Relaxed point defects in Ba5Sn4O13 (I4/mmm)

Each is one defect in a periodic cell, named by the atoms that it adds and removes. Nearby atoms may have rearranged, and its site needn't be the most stable one. Unless it was free, the lattice is the bulk crystal's, which may come from another functional.

One interstitial Ba atom (Ba26O65Sn20, charge +2), loosely relaxed in r2SCAN:
111
Lattice="8.2803 -4.1401 0 4.1401 8.2803 0 2.0701 -2.0701 19.0466" pbc="T T T"
O 4.154 4.143 0.008
Sn 8.28 -4.14 2.004
O 4.14 -2.069 2.036
O 8.281 -2.067 2.049
O 2.071 0.007 2.027
Sn 4.145 -0.001 2.016
Sn 8.286 0.002 2.041
O 10.349 0.002 2.017
O 4.14 2.07 2.044
O 8.277 2.069 2.038
Sn 8.275 4.142 2.013
O 10.349 4.131 2.029
O 4.14 6.208 2.044
O 6.222 0.005 2.066
Sn 4.13 4.138 2.059
O 6.195 4.136 2.072
Ba 6.225 -2.06 4.03
Ba 2.076 2.06 4.028
Ba 10.338 2.082 4.028
Ba 6.195 6.205 4.032
O 8.278 -4.141 4.056
O 4.152 0.012 4.067
O 8.39 0.015 4.136
Ba 6.211 2.071 4.058
O 4.027 4.133 4.144
O 8.267 4.13 4.066
Sn 8.276 -4.137 6.076
O 4.137 -2.067 6.102
O 8.341 -2.07 6.148
O 2.076 -0.107 6.067
Sn 4.187 -0.031 6.098
O 6.24 0 6.111
O 6.174 4.146 6.112
Sn 8.226 4.178 6.097
O 10.338 4.252 6.069
Sn 8.306 0.006 6.205
O 4.117 2.051 6.169
O 8.3 2.095 6.167
O 12.354 2.075 6.152
Sn 4.111 4.14 6.21
O 10.349 0.001 6.553
Ba 2.09 1.592 7.944
Ba 10.321 2.545 7.949
Ba 6.192 -2.005 8.079
Ba 6.211 2.071 8.082
Ba 6.225 6.154 8.08
O 8.276 -4.137 8.167
O 4.169 -0.058 8.186
O 8.248 4.203 8.185
O 8.111 0.006 8.301
O 4.307 4.137 8.306
Ba 10.341 0.004 9.512
O 10.348 -2.24 10.718
O 10.356 2.243 10.719
O 6.151 -2.097 10.836
O 6.272 6.236 10.835
Ba 8.283 -4.138 10.941
Ba 4.082 -0.013 10.945
O 6.213 2.07 10.865
Ba 8.339 4.152 10.946
Ba 7.808 -0.017 11.078
Ba 4.621 4.158 11.083
O 10.353 -0.001 12.469
Sn 10.346 -2.043 12.812
Sn 10.361 2.041 12.812
O 10.354 -4.108 12.911
O 4.142 -2.07 12.917
Sn 6.175 -2.122 12.92
O 8.258 -2.047 12.855
O 8.282 2.006 12.882
O 12.447 2.047 12.853
O 4.144 2.133 12.877
O 10.352 4.106 12.91
Sn 6.249 6.259 12.918
O 6.103 -0.01 12.959
Sn 6.213 2.07 12.959
O 6.323 4.149 12.96
O 6.216 -2.085 14.946
O 10.342 -1.957 14.882
O 10.366 1.959 14.881
O 6.204 6.224 14.944
Ba 8.282 -4.139 14.962
Ba 4.132 0.021 14.991
Ba 8.272 -0.009 14.996
Ba 12.43 0.008 14.997
O 6.207 2.07 14.975
Ba 8.293 4.121 14.99
O 10.348 -4.125 16.948
O 4.142 -2.071 16.986
Sn 6.21 -2.076 16.991
O 8.281 -2.072 16.967
Sn 10.346 -2.06 16.976
O 6.215 -0.003 16.99
O 10.352 0.001 17.006
O 4.137 2.072 16.986
Sn 6.213 2.068 17.024
O 8.285 2.068 16.971
Sn 10.352 2.061 16.97
O 12.419 2.074 16.976
O 6.205 4.143 16.988
O 10.356 4.125 16.951
Sn 6.213 6.217 16.986
O 10.348 -6.192 19.019
Ba 8.284 -4.137 19.022
O 6.229 -2.084 19.026
O 10.337 -2.083 19.031
Ba 4.137 0.01 19.033
Ba 8.285 -0.003 19.041
Ba 12.414 -0.004 19.033
O 10.332 2.079 19.023
Ba 8.281 4.135 19.032

One interstitial Sn atom (Ba25O65Sn21, charge +4), loosely relaxed in r2SCAN:
111
Lattice="8.2803 -4.1401 0 4.1401 8.2803 0 2.0701 -2.0701 19.0466" pbc="T T T"
O 8.274 0.014 0.006
Ba 6.206 2.068 0.003
O 8.262 4.13 0.006
Sn 8.282 -4.139 2.011
Sn 4.156 -0.001 2.028
Sn 8.294 0.005 2.049
O 10.352 -0.001 2.03
Sn 4.127 4.138 2.04
Sn 8.264 4.141 2.037
O 4.139 -2.07 2.069
O 8.287 -2.066 2.058
O 2.081 -0.001 2.069
O 6.232 0.007 2.081
O 4.143 2.071 2.058
O 8.276 2.072 2.072
O 6.186 4.135 2.083
O 10.341 4.142 2.065
O 4.134 6.207 2.061
Ba 6.224 -2.062 4.024
Ba 2.082 2.032 3.995
Ba 6.207 2.07 4.05
Ba 10.342 2.109 3.999
Ba 6.195 6.206 4.023
O 8.278 -4.137 4.066
O 4.216 0.033 4.099
O 4.012 4.123 4.15
O 8.204 4.112 4.104
O 8.411 0.014 4.151
O 2.078 -0.149 6.041
O 10.34 4.295 6.043
Sn 8.278 -4.137 6.061
O 4.137 -2.068 6.105
Sn 4.204 -0.042 6.107
Sn 8.215 4.186 6.111
O 8.37 -2.046 6.194
Sn 8.335 0.01 6.175
O 12.329 2.049 6.19
O 4.112 2.059 6.223
O 8.306 2.083 6.224
Sn 4.083 4.131 6.174
O 6.291 0.017 6.275
O 6.128 4.125 6.276
O 10.349 0.003 6.717
Ba 10.317 2.648 7.948
Ba 2.107 1.506 7.954
Ba 6.202 -2.015 8.095
Ba 6.205 2.071 8.127
Ba 6.214 6.158 8.096
O 8.282 -4.137 8.157
O 4.166 -0.093 8.191
O 8.25 4.236 8.192
O 8.414 0.028 8.425
O 4.007 4.118 8.427
Sn 10.351 -0.006 9.094
O 10.343 -1.576 10.386
O 10.358 1.572 10.384
O 6.18 -2.063 10.806
O 6.211 2.071 10.846
O 6.243 6.205 10.805
Ba 8.281 -4.14 10.911
Ba 4.2 -0.033 10.934
Ba 8.219 4.177 10.933
Ba 8.053 -0.002 11.126
Ba 4.37 4.141 11.129
O 10.354 -4.05 12.647
O 10.347 4.05 12.644
O 8.311 -2.107 12.786
O 4.1 2.07 12.82
O 8.322 2.07 12.821
O 12.391 2.109 12.784
O 4.14 -2.069 12.877
Sn 6.189 -2.115 12.871
O 6.163 -0.012 12.945
O 10.351 -0.001 12.913
Sn 6.211 2.07 12.916
O 6.258 4.152 12.946
Sn 6.23 6.256 12.87
Sn 10.35 -2.031 12.969
Sn 10.353 2.03 12.964
O 6.249 -2.175 14.891
O 6.208 2.069 14.926
O 6.169 6.315 14.891
Ba 8.28 -4.139 15.008
O 10.344 -2.11 14.963
Ba 4.151 0.001 14.995
Ba 8.263 -0.013 15.036
Ba 12.437 0.01 15.035
O 10.362 2.112 14.959
Ba 8.268 4.142 14.993
O 4.142 -2.071 16.937
O 6.202 -0.013 16.942
O 6.218 4.153 16.938
O 10.347 -4.137 17.005
Sn 6.21 -2.083 16.989
O 8.276 -2.066 16.978
Sn 10.35 -2.069 17.023
O 10.352 0.002 16.969
O 4.145 2.08 16.979
Sn 6.211 2.07 16.999
O 8.275 2.061 16.969
Sn 10.346 2.071 17.018
O 12.423 2.068 16.987
O 10.353 4.136 17.006
Sn 6.212 6.223 16.984
Ba 8.282 -4.136 19.042
O 6.212 -2.063 19.037
Ba 4.145 0.002 19.031
Ba 12.422 0.001 19.039
O 6.217 2.073 19.035
Ba 8.276 4.139 19.035
O 6.226 6.198 19.03

One interstitial Sn atom (Ba25O65Sn21, charge +2), loosely relaxed in r2SCAN:
111
Lattice="8.2803 -4.1401 0 4.1401 8.2803 0 2.0701 -2.0701 19.0466" pbc="T T T"
Sn 8.266 -4.167 2.038
Sn 4.131 -0.031 2.014
O 6.201 -0.04 2.031
Sn 8.269 -0.026 1.991
O 10.339 -0.022 2.032
O 4.136 2.044 2.043
O 8.265 2.045 2.036
Sn 4.129 4.115 2.015
Sn 8.271 4.107 2.033
O 10.337 4.114 2.028
O 4.133 6.184 2.043
O 4.122 -2.107 2.058
O 8.27 -2.097 2.055
O 2.054 -0.026 2.078
O 6.205 4.114 2.079
Ba 6.167 -2.128 4.014
O 8.273 0.007 4.035
Ba 2.057 2.013 4.015
Ba 10.36 2.042 4.017
Ba 6.184 2.053 3.999
Ba 6.204 6.186 4.048
O 8.177 -4.189 4.123
O 4.145 -0.037 4.07
O 4.113 4.116 4.077
O 8.359 4.07 4.142
Sn 8.193 -0.09 6.001
O 8.224 -2.103 6.102
O 2.028 -0.05 6.083
O 10.33 -0.079 6.116
Sn 4.078 -0.005 6.103
O 6.185 0.106 6.115
O 4.097 2.039 6.085
Sn 4.201 4.079 6.097
O 6.246 4.054 6.099
Sn 8.24 -4.188 6.189
O 4.148 -2.073 6.154
O 12.353 2.008 6.163
Sn 8.309 4.123 6.204
O 8.488 1.985 6.271
O 10.344 4.215 6.461
Sn 10.139 1.214 7.714
Ba 6.165 -1.669 8.027
Ba 10.384 -2.204 8.102
O 8.402 -0.057 8.111
Ba 6.188 2.118 8.112
Ba 6.162 6.191 8.101
O 4.123 0.024 8.186
O 4.096 4.029 8.153
O 8.5 -4.089 8.255
O 8.066 4.194 8.269
Ba 10.38 3.794 9.246
O 6.206 -2.039 10.709
O 10.386 -2.069 10.822
O 10.334 1.877 10.836
O 6.19 2.054 10.795
O 6.189 6.218 10.838
Ba 4.17 -0.006 10.948
Ba 4.06 4.158 10.911
Ba 8.314 0.008 10.952
Ba 8.624 -4.088 11.117
Ba 7.934 4.173 11.092
O 10.345 4.13 12.636
Sn 6.213 -2.104 12.807
O 4.13 -2.106 12.871
O 8.298 -2.08 12.862
Sn 10.388 -2.041 12.906
O 2.149 0.003 12.936
O 6.21 -0.037 12.853
O 10.352 0.003 12.941
Sn 6.183 2.03 12.88
O 4.146 2.058 12.876
O 8.251 2.079 12.877
Sn 10.338 2.078 12.866
O 12.417 2.114 12.899
O 6.125 4.128 12.92
Sn 6.194 6.204 12.93
O 6.212 -2.15 14.885
O 10.351 -2.091 14.935
Ba 8.267 -0.022 14.948
O 6.196 2.035 14.924
O 10.337 2.138 14.909
Ba 8.278 -4.144 14.987
Ba 4.148 -0.031 14.965
Ba 12.416 -0.006 14.969
Ba 8.271 4.12 14.976
O 6.211 6.192 14.95
O 10.339 -4.16 16.987
O 4.137 -2.091 16.974
Sn 6.204 -2.095 16.96
O 8.273 -2.086 16.976
Sn 10.348 -2.087 16.972
O 6.207 -0.029 16.964
O 10.342 -0.012 16.957
Sn 6.204 2.047 16.972
O 8.272 2.05 16.967
O 12.412 2.05 16.984
O 4.137 2.05 16.989
Sn 10.339 2.054 16.973
O 6.211 4.119 16.982
O 10.345 4.122 16.998
Sn 6.206 6.19 16.994
Ba 8.266 -4.169 19.016
O 6.187 -2.094 19.024
O 10.34 -2.086 19.014
Ba 4.136 -0.028 19.014
Ba 8.27 -0.022 19.006
Ba 12.412 -0.017 19.013
O 6.221 2.039 19.025
O 10.327 2.043 19.029
Ba 8.274 4.115 19.024
O 6.213 6.188 19.039

One interstitial Sn atom (Ba25O65Sn21, charge +3, atomic moments summing to 0.9 μB), loosely relaxed in r2SCAN:
111
Lattice="8.2803 -4.1401 0 4.1401 8.2803 0 2.0701 -2.0701 19.0466" pbc="T T T"
Sn 8.281 -4.141 2.011
O 8.289 -2.069 2.044
Sn 4.151 -0.001 2.027
O 6.218 0.006 2.038
Sn 8.281 0.003 2.031
Sn 4.14 4.138 2.039
O 6.202 4.135 2.04
Sn 8.271 4.141 2.027
O 4.139 -2.071 2.06
O 2.079 -0.004 2.072
O 10.351 -0.002 2.061
O 4.137 2.069 2.053
O 8.284 2.072 2.059
O 10.342 4.146 2.065
O 4.133 6.209 2.054
Ba 6.22 -2.07 4.032
Ba 2.082 2.062 4.012
Ba 6.21 2.071 4.048
Ba 10.338 2.078 4.006
Ba 6.2 6.211 4.033
O 8.277 -4.135 4.068
O 4.227 0.021 4.105
O 8.288 0.007 4.116
O 4.132 4.128 4.12
O 8.195 4.123 4.105
Sn 8.277 -4.136 6.079
O 4.139 -2.068 6.132
O 2.079 -0.086 6.058
Sn 4.191 -0.03 6.13
Sn 8.223 4.174 6.131
O 10.335 4.226 6.058
O 8.314 -2.058 6.173
Sn 8.321 0.004 6.164
O 4.152 2.062 6.209
O 8.268 2.08 6.201
O 12.383 2.062 6.168
Sn 4.097 4.137 6.166
O 6.272 0.002 6.306
O 10.349 0.002 6.254
O 6.144 4.138 6.304
Ba 10.36 -2.472 7.903
Ba 10.335 2.474 7.908
Ba 6.202 -2.063 8.098
Ba 6.214 2.077 8.129
Ba 6.218 6.19 8.097
O 8.283 -4.144 8.17
O 4.121 -0.061 8.208
O 8.299 4.2 8.208
O 8.47 0.016 8.376
O 3.941 4.135 8.378
Sn 10.346 0.002 9.485
O 10.342 -1.813 10.655
O 10.358 1.812 10.65
O 6.153 -2.043 10.804
O 6.269 6.186 10.802
Ba 8.278 -4.141 10.907
Ba 4.14 -0.01 10.929
O 6.209 2.071 10.864
Ba 8.282 4.15 10.918
Ba 7.908 -0.007 11.135
Ba 4.512 4.154 11.132
O 10.35 -4.071 12.699
O 10.35 4.072 12.697
O 8.272 -2.089 12.814
O 12.429 2.092 12.812
O 4.141 -2.071 12.886
Sn 6.179 -2.122 12.879
Sn 10.344 -2.025 12.871
O 10.351 0.001 12.86
O 8.294 2.045 12.856
Sn 10.357 2.027 12.868
O 4.128 2.099 12.856
Sn 6.243 6.264 12.875
O 6.131 -0.013 12.967
Sn 6.211 2.069 12.951
O 6.291 4.154 12.963
O 6.232 -2.164 14.905
O 10.34 -2.092 14.912
O 10.362 2.097 14.909
O 6.188 6.303 14.901
Ba 8.282 -4.139 14.977
Ba 4.14 0.012 14.989
Ba 8.276 -0.014 15.011
Ba 12.424 0.014 15.012
O 6.21 2.072 14.957
Ba 8.281 4.132 14.992
O 4.14 -2.068 16.949
O 6.205 -0.01 16.949
O 10.35 0.002 16.948
O 6.217 4.151 16.949
O 10.344 -4.133 16.992
Sn 6.208 -2.08 16.984
O 8.278 -2.064 16.97
Sn 10.349 -2.069 16.986
O 4.141 2.08 16.97
Sn 6.211 2.07 17.007
O 8.28 2.062 16.972
Sn 10.351 2.073 16.984
O 12.424 2.065 16.97
O 10.357 4.135 16.993
Sn 6.213 6.221 16.978
Ba 8.28 -4.137 19.029
O 6.201 -2.067 19.03
O 10.357 -2.052 19.031
Ba 4.141 0.002 19.031
Ba 8.282 -0.003 19.038
Ba 12.417 0.002 19.035
O 6.203 2.071 19.038
O 10.352 2.058 19.03
Ba 8.283 4.14 19.032
O 6.22 6.202 19.024

O in place of one Ba atom (Ba24O66Sn20, charge -2), loosely relaxed in r2SCAN:
110
Lattice="8.2803 -4.1401 0 4.1401 8.2803 0 2.0701 -2.0701 19.0466" pbc="T T T"
O 4.143 -0.003 0.014
O 8.27 0.014 0.012
O 4.132 4.142 0.018
O 8.281 4.131 0.015
Sn 8.274 -4.14 2.037
O 8.269 -2.071 2.047
O 4.14 -2.071 2.077
O 2.064 -0.002 2.056
Sn 4.131 -0.001 2.071
O 6.2 -0.001 2.096
Sn 8.27 -0.007 2.067
O 10.342 -0.006 2.076
O 4.133 2.066 2.077
O 8.271 2.063 2.091
Sn 4.135 4.139 2.068
O 6.205 4.143 2.072
Sn 8.274 4.136 2.07
O 10.344 4.133 2.078
O 4.131 6.21 2.084
O 8.3 -4.094 4.083
Ba 6.181 -2.062 4.121
O 4.096 -0.007 4.145
O 8.286 -0.038 4.133
Ba 2.081 2.076 4.12
Ba 6.205 2.07 4.132
Ba 10.325 2.06 4.117
O 4.133 4.113 4.122
O 8.261 4.152 4.131
Ba 6.216 6.194 4.123
Sn 8.262 -4.147 6.107
O 6.202 -0.015 6.144
O 10.341 4.127 6.116
O 4.13 6.216 6.073
O 4.126 -2.068 6.197
O 8.279 -2.094 6.229
O 2.036 0.015 6.235
Sn 4.131 -0.005 6.232
Sn 8.264 -0.012 6.21
O 10.342 0.009 6.159
O 4.147 2.076 6.168
O 8.259 2.064 6.154
O 6.206 4.135 6.161
Sn 8.268 4.149 6.22
Sn 4.143 4.157 6.199
O 7.954 -4.358 8.169
Ba 6.26 -2.123 8.248
Ba 10.409 -1.99 8.214
Ba 10.287 2.021 8.214
Ba 6.21 2.069 8.168
O 4.163 4.199 8.245
O 4.179 0.027 8.267
O 8.252 0.013 8.257
O 8.301 4.105 8.261
Ba 6.112 6.327 8.281
O 8.939 -3.848 9.158
O 6.033 -1.94 10.803
O 10.529 -1.867 10.812
O 10.213 1.887 10.794
O 6.207 2.072 10.79
O 6.394 6.045 10.817
Ba 8.276 -0.078 10.95
Ba 4.072 0.002 10.937
Ba 8.325 4.139 10.946
Ba 4.156 4.199 10.957
Sn 6.224 -2.1 12.818
Sn 10.335 -2.085 12.818
Sn 10.376 2.077 12.815
Sn 6.203 6.229 12.825
O 8.277 -1.999 12.938
O 2.147 0.004 12.941
O 6.197 0 12.915
O 8.276 2.047 12.91
O 12.43 1.996 12.946
O 4.153 2.081 12.939
Sn 6.212 2.065 12.851
O 6.228 4.128 12.938
O 10.275 4.127 12.939
O 4.144 -2.071 12.985
O 10.351 0 12.987
Ba 8.279 -4.14 14.835
O 6.234 -2.076 14.938
O 10.345 -2.095 14.935
Ba 4.147 -0.009 14.911
Ba 8.289 0.004 14.908
Ba 12.41 -0.007 14.91
O 10.347 2.096 14.937
Ba 8.276 4.145 14.908
O 6.189 6.216 14.937
O 6.221 2.06 14.953
O 10.347 -4.142 17.033
O 4.137 -2.072 17.015
Sn 6.212 -2.071 16.976
O 8.28 -2.073 17.027
Sn 10.346 -2.075 16.972
O 6.211 -0.002 17.036
O 10.348 0 17.01
O 4.137 2.068 17.031
Sn 6.21 2.068 16.987
O 8.279 2.071 17.04
Sn 10.348 2.073 16.974
O 12.414 2.072 17.024
O 6.204 4.139 17.027
O 10.347 4.141 17.033
Sn 6.202 6.211 16.969
Ba 8.272 -4.138 19.026
Ba 4.138 -0.003 19.028
Ba 8.278 -0.002 19.036
Ba 12.41 -0.004 19.029
O 14.482 2.059 19.045
Ba 8.28 4.14 19.032

O in place of one Ba atom (Ba24O66Sn20, charge -4), loosely relaxed in r2SCAN:
110
Lattice="8.2803 -4.1401 0 4.1401 8.2803 0 2.0701 -2.0701 19.0466" pbc="T T T"
O 4.133 -0.004 0.025
O 8.29 0.013 0.022
O 8.277 4.134 0.022
O 4.133 4.155 0.038
O 4.138 8.271 0.019
Sn 8.27 -4.14 2.046
Sn 4.14 -0.001 2.049
Sn 8.275 -0.001 2.049
Sn 8.274 4.143 2.048
O 4.135 -2.069 2.105
O 8.274 -2.07 2.095
O 2.064 0.002 2.106
O 6.207 -0.004 2.098
O 10.345 -0.006 2.115
O 4.141 2.071 2.105
O 8.276 2.07 2.108
Sn 4.134 4.142 2.066
O 6.203 4.145 2.109
O 10.342 4.144 2.099
O 4.128 6.211 2.116
O 8.265 -4.137 4.121
Ba 6.201 -2.071 4.091
O 4.136 0.003 4.12
O 8.27 0 4.125
Ba 2.06 2.069 4.102
Ba 6.205 2.071 4.098
Ba 10.336 2.071 4.1
O 4.133 4.138 4.134
O 8.268 4.136 4.126
Ba 6.201 6.209 4.102
O 4.127 -2.068 6.146
O 2.055 -0.003 6.147
Sn 8.267 -4.144 6.182
O 8.269 -2.073 6.151
Sn 4.124 0.002 6.18
O 6.2 0.001 6.154
Sn 8.271 -0.005 6.193
O 10.336 -0.001 6.157
O 4.127 2.071 6.155
O 8.265 2.071 6.166
Sn 4.123 4.139 6.201
O 6.195 4.14 6.161
Sn 8.262 4.147 6.195
O 10.333 4.14 6.153
O 4.124 6.207 6.156
Ba 6.197 -2.076 8.142
O 8.269 -4.14 8.209
Ba 10.327 -2.1 8.21
O 4.114 -0.001 8.201
O 8.27 -0.014 8.231
Ba 6.205 2.082 8.151
Ba 10.321 2.065 8.163
O 4.123 4.137 8.239
O 8.259 4.156 8.235
Ba 6.176 6.23 8.212
O 6.186 -2.076 10.718
O 10.286 2.035 10.726
O 6.206 2.087 10.722
O 10.261 -2.23 10.798
O 6.151 6.375 10.8
Ba 8.072 -4.161 10.925
Ba 4.318 -0.018 10.861
Ba 8.285 0.023 10.977
Ba 4.066 4.067 11.007
Ba 8.165 4.187 11.004
O 4.176 -2.242 12.839
O 8.168 -1.771 12.787
O 10.237 -0.043 12.825
O 12.35 1.732 12.785
Sn 6.161 2.115 12.842
O 10.21 4.086 12.763
Sn 10.189 -2.424 12.923
Sn 6.196 -2.113 12.869
O 3.085 0.019 12.875
O 6.155 0.044 12.868
Sn 10.348 2.041 12.859
O 8.24 2.055 12.857
O 4.141 2.302 12.885
O 6.252 4.172 12.855
Sn 6.063 6.579 12.922
O 9.017 -4.144 13.186
Ba 12.401 0.023 14.84
Ba 8.274 4.17 14.845
O 6.127 -1.994 14.947
O 10.423 -1.973 14.94
Ba 8.295 -0.054 14.861
O 10.23 1.974 14.93
O 6.322 6.143 14.934
Ba 4.227 0.015 15.021
O 6.236 2.07 14.962
Sn 6.244 -2.111 16.946
Sn 10.321 -2.095 16.936
Sn 10.373 2.096 16.929
Sn 6.179 6.25 16.929
Sn 6.227 2.084 16.986
O 10.42 -4.134 17.136
O 4.145 -2.062 17.073
O 8.28 -2.019 17.123
O 6.242 0 17.089
O 10.347 0 17.062
O 12.416 2.018 17.108
O 4.148 2.072 17.063
O 8.286 2.075 17.084
O 10.288 4.134 17.116
O 6.216 4.154 17.052
Ba 8.279 -4.145 18.951
Ba 4.15 -0.007 19.005
Ba 8.294 0.008 18.99
Ba 12.407 -0.003 18.982
Ba 8.272 4.156 18.989

O in place of one Ba atom (Ba24O66Sn20, charge -1, atomic moments summing to 0.9 μB), loosely relaxed in r2SCAN:
110
Lattice="8.2803 -4.1401 0 4.1401 8.2803 0 2.0701 -2.0701 19.0466" pbc="T T T"
O 4.143 0.005 0.01
O 8.266 0.008 0.011
O 4.142 4.134 0.015
O 8.268 4.134 0.009
Sn 8.277 -4.139 2.022
O 4.137 -2.069 2.088
O 8.272 -2.07 2.067
O 2.066 0.004 2.063
Sn 4.133 0.004 2.063
O 6.201 0.001 2.108
Sn 8.273 -0.004 2.063
O 10.347 -0.001 2.086
O 4.137 2.076 2.103
O 8.277 2.066 2.102
Sn 4.14 4.146 2.065
O 6.213 4.143 2.105
Sn 8.282 4.138 2.062
O 10.348 4.138 2.069
O 4.139 6.213 2.068
O 8.291 -4.139 4.079
Ba 6.194 -2.055 4.107
O 4.087 -0.004 4.144
O 8.288 -0.035 4.14
Ba 2.081 2.088 4.104
Ba 6.208 2.074 4.126
Ba 10.335 2.057 4.107
O 8.317 4.146 4.141
O 4.131 4.18 4.142
Ba 6.225 6.195 4.105
Sn 8.285 -4.138 6.089
O 4.139 -2.068 6.177
O 8.288 -2.105 6.248
Sn 4.137 0.004 6.212
O 6.214 0 6.15
Sn 8.28 -0.006 6.21
O 10.35 0.005 6.174
O 4.132 2.072 6.162
O 8.285 2.072 6.165
O 6.209 4.143 6.159
Sn 8.289 4.14 6.211
O 10.391 4.143 6.24
Sn 4.141 4.15 6.212
O 4.142 6.248 6.246
O 2.03 -0.002 6.286
Ba 6.163 -2.018 8.216
Ba 10.403 -2.02 8.208
Ba 10.294 2.02 8.217
Ba 6.21 2.077 8.172
Ba 6.257 6.164 8.21
O 4.175 0.014 8.251
O 8.267 0.004 8.253
O 4.145 4.138 8.255
O 8.277 4.138 8.253
O 8.007 -4.146 8.377
O 8.938 -4.127 9.369
O 6.051 -1.941 10.775
O 10.476 -1.904 10.781
O 10.213 1.916 10.778
O 6.202 2.07 10.775
O 6.359 6.062 10.78
Ba 8.265 -0.054 10.965
Ba 4.07 0.005 10.956
Ba 8.331 4.126 10.964
Ba 4.145 4.193 10.962
Sn 6.22 -2.1 12.802
Sn 10.315 -2.089 12.808
Sn 6.203 2.067 12.839
Sn 10.373 2.083 12.805
Sn 6.188 6.234 12.808
O 4.133 -2.075 12.939
O 8.267 -1.992 12.934
O 2.142 0.004 12.927
O 6.19 0.002 12.905
O 10.344 -0.002 12.944
O 12.422 1.987 12.933
O 4.136 2.082 12.902
O 8.27 2.055 12.906
O 6.216 4.133 12.908
O 10.267 4.131 12.932
Ba 8.273 -4.142 14.825
O 6.216 -2.073 14.922
O 10.345 -2.084 14.924
Ba 4.143 -0.011 14.901
Ba 8.283 0.008 14.905
Ba 12.403 -0.013 14.906
O 6.2 2.068 14.937
O 10.344 2.082 14.923
Ba 8.266 4.146 14.905
O 6.192 6.21 14.923
O 10.345 -4.141 17.018
O 4.136 -2.07 17.011
Sn 6.209 -2.072 16.96
O 8.275 -2.067 17.018
Sn 10.34 -2.075 16.962
O 6.206 -0.001 17.022
O 10.344 -0.001 17.012
O 4.133 2.066 17.028
Sn 6.205 2.069 16.974
O 8.275 2.07 17.022
Sn 10.346 2.073 16.961
O 12.411 2.068 17.018
O 6.201 4.138 17.022
O 10.341 4.141 17.023
Sn 6.199 6.211 16.957
Ba 8.27 -4.136 19.009
Ba 4.137 0.001 19.018
Ba 8.277 0 19.027
Ba 12.409 -0.005 19.019
O 14.485 2.071 19.034
Ba 8.28 4.14 19.018

O in place of one Ba atom (Ba24O66Sn20, charge -3, atomic moments summing to 0.9 μB), loosely relaxed in r2SCAN:
110
Lattice="8.2803 -4.1401 0 4.1401 8.2803 0 2.0701 -2.0701 19.0466" pbc="T T T"
O 4.134 -0.002 0.014
O 8.282 0.006 0.014
O 4.134 4.148 0.027
O 8.272 4.14 0.014
O 12.413 4.134 0.013
Sn 8.268 -4.14 2.047
Sn 4.138 -0.001 2.048
Sn 8.273 -0.002 2.049
Sn 8.272 4.143 2.048
O 4.135 -2.069 2.095
O 8.27 -2.071 2.088
O 2.062 0.001 2.094
O 6.205 -0.003 2.092
O 10.344 -0.007 2.104
O 4.138 2.07 2.099
O 8.273 2.07 2.097
Sn 4.132 4.141 2.064
O 6.202 4.145 2.102
O 10.34 4.144 2.092
O 4.127 6.21 2.106
O 8.269 -4.139 4.126
Ba 6.201 -2.071 4.091
O 4.131 0.001 4.124
O 8.271 -0.002 4.127
Ba 2.059 2.067 4.099
Ba 6.203 2.07 4.095
Ba 10.337 2.072 4.096
O 4.131 4.139 4.135
O 8.268 4.137 4.127
Ba 6.201 6.21 4.099
Sn 8.267 -4.144 6.192
O 4.126 -2.069 6.161
O 8.271 -2.074 6.166
O 2.056 -0.004 6.172
Sn 4.127 0.001 6.186
O 6.2 0.001 6.164
Sn 8.271 -0.005 6.195
O 10.337 -0.001 6.167
O 4.127 2.07 6.167
O 8.266 2.071 6.173
Sn 4.124 4.139 6.201
O 6.195 4.14 6.171
Sn 8.264 4.145 6.196
O 10.335 4.139 6.165
O 4.127 6.208 6.171
Ba 6.202 -2.076 8.138
Ba 6.206 2.082 8.143
O 8.262 -4.142 8.236
Ba 10.325 -2.09 8.186
O 4.123 -0.001 8.22
O 8.271 -0.009 8.24
Ba 10.326 2.065 8.157
O 4.122 4.135 8.246
O 8.261 4.152 8.245
Ba 6.182 6.219 8.189
O 6.184 -2.08 10.74
O 6.2 2.085 10.742
O 10.299 2.055 10.75
O 10.268 -2.203 10.808
O 6.145 6.345 10.808
Ba 4.267 -0.012 10.866
Ba 8.163 -4.151 10.955
Ba 8.264 0.029 10.962
Ba 4.086 4.093 10.98
Ba 8.215 4.155 10.982
O 4.154 -2.216 12.822
O 8.184 -1.811 12.785
O 10.255 -0.045 12.809
O 12.359 1.779 12.786
Sn 6.167 2.109 12.844
O 10.285 4.102 12.787
O 6.242 4.18 12.838
Sn 10.233 -2.237 12.914
Sn 6.193 -2.101 12.87
O 2.87 0.013 12.851
O 6.124 0.036 12.86
Sn 10.35 2.048 12.863
O 8.246 2.064 12.856
O 4.132 2.26 12.868
Sn 6.114 6.385 12.911
O 9.155 -4.147 13.355
O 6.107 -1.988 14.933
O 10.433 -1.937 14.937
Ba 8.272 -0.045 14.894
Ba 12.404 0.032 14.884
O 10.241 1.96 14.921
O 6.218 2.08 14.939
Ba 8.303 4.152 14.883
O 6.337 6.107 14.933
Ba 4.175 0.013 15.009
Sn 6.235 -2.108 16.944
Sn 10.313 -2.092 16.941
Sn 10.373 2.094 16.934
Sn 6.179 6.246 16.936
O 4.141 2.075 17.04
Sn 6.217 2.081 16.981
O 8.28 2.069 17.046
O 6.216 4.148 17.037
O 10.418 -4.133 17.104
O 4.14 -2.062 17.058
O 8.272 -2.009 17.092
O 6.224 0.002 17.051
O 10.343 0.001 17.054
O 12.416 2.01 17.087
O 10.278 4.133 17.085
Ba 8.276 -4.144 18.952
Ba 4.145 -0.007 19.007
Ba 8.285 0.009 18.997
Ba 12.405 -0.004 18.993
Ba 8.269 4.153 18.997
